Relaxed surfaces of K2PbBe2F8 (R-3m)

Miller indices refer to the conventional cell with roughly a = 5.5 Å, c = 20.5 Å. A slab's termination, or an adsorbate's site, needn't be the most stable one. Unless it was free, the lattice is the bulk crystal's, which may come from another functional.

A (11-20) slab (8 Be, 32 F, 8 K and 4 Pb atoms), relaxed in r2SCAN+rVV10 with the first 22 atoms held:
52
Lattice="7.4522 0 0 3.5941 8.4481 0 0 0 26.137" pbc="T T F"
Be 5.509 0.814 11.728
F 6.91 1.454 11.728
F 4.429 1.929 11.728
K 1.781 2.515 11.728
Pb 5.523 4.224 11.728
K 9.266 5.933 11.728
F 6.617 6.519 11.728
F 4.137 6.994 11.728
Be 5.537 7.634 11.728
F 2.112 0.067 12.995
F 8.935 8.381 12.995
F 3.411 4.157 13.142
F 7.635 4.291 13.142
Pb 0 0 14.409
K 3.742 1.709 14.409
F 1.094 2.295 14.409
F 6.066 2.77 14.409
Be 7.466 3.41 14.409
Be 3.58 5.038 14.409
F 4.981 5.678 14.409
F 9.952 6.153 14.409
K 7.304 6.739 14.409
F 7.418 4.056 7.746
F 3.629 4.392 7.746
K 3.727 2.12 8.754
K 7.319 6.328 8.754
Be 7.445 3.189 8.94
Be 3.601 5.259 8.94
F 1.206 2.199 9.066
F 6.209 2.236 9.102
F 4.837 6.212 9.102
F 9.84 6.249 9.066
Pb 0 0 9.382
F 7.495 4.115 10.258
F 3.551 4.333 10.258
F 2.119 0.095 10.481
F 8.927 8.353 10.481
F 3.404 4.129 15.657
F 7.643 4.319 15.657
F 5.48 0.109 15.879
F 5.566 8.339 15.879
Pb 5.523 4.224 16.756
F 6.766 1.988 17.035
F 4.28 6.46 17.035
F 4.317 2.025 17.071
F 6.729 6.423 17.071
Be 5.53 1.035 17.197
Be 5.516 7.413 17.197
K 1.796 2.104 17.383
K 9.25 6.344 17.383
F 5.558 0.168 18.391
F 5.489 8.28 18.391

A (11-20) slab (12 Be, 48 F, 12 K and 6 Pb atoms), relaxed in r2SCAN+rVV10 with the first 30 atoms held:
78
Lattice="7.4522 0 0 3.5941 8.4481 0 0 0 31.4991" pbc="T T F"
F 2.112 0.067 12.995
F 8.935 8.381 12.995
F 3.411 4.157 13.142
F 7.635 4.291 13.142
Pb 0 0 14.409
K 3.742 1.709 14.409
F 1.094 2.295 14.409
F 6.066 2.77 14.409
Be 7.466 3.41 14.409
Be 3.58 5.038 14.409
F 4.981 5.678 14.409
F 9.952 6.153 14.409
K 7.304 6.739 14.409
F 3.411 4.157 15.676
F 7.635 4.291 15.676
F 2.112 0.067 15.823
F 8.935 8.381 15.823
Be 5.509 0.814 17.09
F 6.91 1.454 17.09
F 4.429 1.929 17.09
K 1.781 2.515 17.09
Pb 5.523 4.224 17.09
K 9.266 5.933 17.09
F 6.617 6.519 17.09
F 4.137 6.994 17.09
Be 5.537 7.634 17.09
F 2.112 0.067 18.357
F 8.935 8.381 18.357
F 3.411 4.157 18.504
F 7.635 4.291 18.504
F 7.399 4.054 7.765
F 3.647 4.394 7.765
K 3.716 2.101 8.726
K 7.33 6.347 8.726
Be 7.433 3.202 8.969
Be 3.613 5.246 8.969
F 1.187 2.204 9.086
F 9.859 6.244 9.086
F 6.18 2.291 9.19
F 4.866 6.158 9.19
Pb 0 0 9.492
F 7.528 4.145 10.281
F 3.518 4.303 10.281
F 2.232 0.118 10.467
F 8.814 8.33 10.467
F 6.94 1.284 11.648
F 4.106 7.164 11.648
Be 5.452 0.781 11.707
F 4.46 1.95 11.738
K 1.816 2.548 11.689
Pb 5.523 4.224 11.711
K 9.23 5.9 11.689
F 6.587 6.498 11.738
Be 5.594 7.667 11.707
Pb 0 0 19.788
K 3.707 1.676 19.811
F 1.064 2.274 19.761
Be 7.523 3.443 19.792
Be 3.523 5.005 19.792
F 9.983 6.174 19.761
K 7.34 6.772 19.811
F 6.035 2.94 19.851
F 5.011 5.508 19.851
F 3.291 4.106 21.033
F 7.755 4.342 21.033
F 5.447 0.079 21.218
F 5.599 8.369 21.218
Pb 5.523 4.224 22.007
F 6.795 1.934 22.309
F 4.251 6.515 22.309
F 4.336 2.02 22.413
F 6.71 6.428 22.413
Be 5.542 1.022 22.53
Be 5.504 7.426 22.53
K 1.807 2.123 22.773
K 9.239 6.325 22.773
F 5.576 0.17 23.734
F 5.47 8.279 23.734
